Relaxed surfaces of ZrCuSiAs (P4/nmm)

Miller indices refer to the conventional cell with roughly a = 3.7 Å, c = 9.6 Å. A slab's termination, or an adsorbate's site, needn't be the most stable one. Unless it was free, the lattice is the bulk crystal's, which may come from another functional.

A (112) slab (8 As, 8 Cu, 8 Si and 8 Zr atoms), relaxed in RPBE:
32
Lattice="5.2254 0 0 0 11.0826 0 0 0 22.5604" pbc="T T F"
As 0 10.803 7.304
As 0 6.466 7.809
Cu 1.268 8.683 7.83
Cu 3.958 8.683 7.83
Si 1.314 3.068 7.92
Si 3.911 3.068 7.92
Zr 2.613 0.515 8.015
Zr 2.613 5.581 7.981
As 2.613 9.543 9.764
Zr 0 4.42 10.041
Cu 1.285 7.315 10.033
Cu 3.941 7.315 10.033
Si 1.327 1.88 10.128
Si 3.898 1.88 10.128
Zr 0 10.437 10.165
As 2.613 5.215 10.588
As 0 8.327 11.972
Si 1.286 0.579 12.432
Si 3.94 0.579 12.432
Zr 2.613 3.105 12.396
Cu 1.328 6.227 12.528
Cu 3.897 6.227 12.528
Zr 2.613 9.122 12.519
As 0 4 12.796
Zr 0 1.944 14.545
Zr 0 7.961 14.579
Si 1.299 10.475 14.641
Si 3.927 10.475 14.641
Cu 1.345 4.86 14.73
Cu 3.88 4.86 14.73
As 2.613 7.076 14.751
As 2.613 2.739 15.256

A (112) slab with H added as an adsorbate (8 As, 8 Cu, 1 H, 8 Si and 8 Zr atoms), relaxed in RPBE with the first 16 atoms held:
33
Lattice="5.2254 0 0 0 11.0826 0 0 0 22.5604" pbc="T T F"
As 0 10.803 6.054
As 0 6.466 6.559
Cu 1.268 8.683 6.58
Cu 3.958 8.683 6.58
Si 1.314 3.068 6.67
Si 3.911 3.068 6.67
Zr 2.613 5.581 6.731
Zr 2.613 0.515 6.765
As 2.613 9.543 8.514
Zr 0 4.42 8.791
Cu 1.285 7.315 8.783
Cu 3.941 7.315 8.783
Si 1.327 1.88 8.878
Si 3.898 1.88 8.878
Zr 0 10.437 8.915
As 2.613 5.215 9.338
As 0 8.324 10.725
Si 1.287 0.582 11.188
Si 3.938 0.582 11.188
Zr 2.613 3.126 11.179
Zr 2.613 9.116 11.246
Cu 1.316 6.195 11.265
Cu 3.91 6.195 11.265
As 0 3.994 11.524
Zr 0 1.955 13.31
Zr 0 7.858 13.337
As 2.613 7.097 13.372
Si 1.298 10.471 13.397
Si 3.927 10.471 13.397
Cu 1.306 4.918 13.615
Cu 3.92 4.918 13.615
As 2.613 2.762 14.025
H 0 5.794 14.345

A (112) slab with H added as an adsorbate (8 As, 8 Cu, 1 H, 8 Si and 8 Zr atoms), relaxed in RPBE with the first 16 atoms held:
33
Lattice="5.2254 0 0 0 11.0826 0 0 0 22.5604" pbc="T T F"
As 0 10.803 6.054
As 0 6.466 6.559
Cu 1.268 8.683 6.58
Cu 3.958 8.683 6.58
Si 1.314 3.068 6.67
Si 3.911 3.068 6.67
Zr 2.613 5.581 6.731
Zr 2.613 0.515 6.765
As 2.613 9.543 8.514
Zr 0 4.42 8.791
Cu 1.285 7.315 8.783
Cu 3.941 7.315 8.783
Si 1.327 1.88 8.878
Si 3.898 1.88 8.878
Zr 0 10.437 8.915
As 2.613 5.215 9.338
As 5.218 8.317 10.738
Si 1.29 0.615 11.105
Zr 2.614 3.097 11.148
Si 3.936 0.572 11.193
Cu 1.32 6.232 11.278
Cu 3.891 6.215 11.271
Zr 2.605 9.122 11.278
As 0.011 3.991 11.541
Zr 0.021 1.931 13.299
Zr 0.034 8.007 13.381
Si 1.314 10.467 13.438
Si 3.918 10.481 13.362
Cu 1.363 4.837 13.467
Cu 3.899 4.841 13.472
As 2.642 7.05 13.465
As 2.632 2.722 14.005
H 1.115 9.327 14.607

A (112) slab with N added as an adsorbate (8 As, 8 Cu, 1 N, 8 Si and 8 Zr atoms), relaxed in RPBE with the first 16 atoms held:
33
Lattice="5.2254 0 0 0 11.0826 0 0 0 22.5604" pbc="T T F"
As 0 10.803 6.054
As 0 6.466 6.559
Cu 1.268 8.683 6.58
Cu 3.958 8.683 6.58
Si 1.314 3.068 6.67
Si 3.911 3.068 6.67
Zr 2.613 5.581 6.731
Zr 2.613 0.515 6.765
As 2.613 9.543 8.514
Zr 0 4.42 8.791
Cu 1.285 7.315 8.783
Cu 3.941 7.315 8.783
Si 1.327 1.88 8.878
Si 3.898 1.88 8.878
Zr 0 10.437 8.915
As 2.613 5.215 9.338
As 0.001 8.346 10.738
Si 1.283 0.591 11.195
Si 3.941 0.593 11.195
Zr 2.612 3.111 11.159
Cu 1.331 6.234 11.235
Cu 3.895 6.234 11.234
Zr 2.613 9.147 11.301
As 5.224 4.042 11.521
Zr 5.223 2.05 13.295
As 2.611 7.026 13.404
Zr 5.224 7.897 13.359
Cu 1.323 4.88 13.482
Cu 3.899 4.88 13.482
Si 1.366 10.655 13.52
Si 3.859 10.652 13.517
As 2.611 2.797 14.035
N 0 9.707 14.283
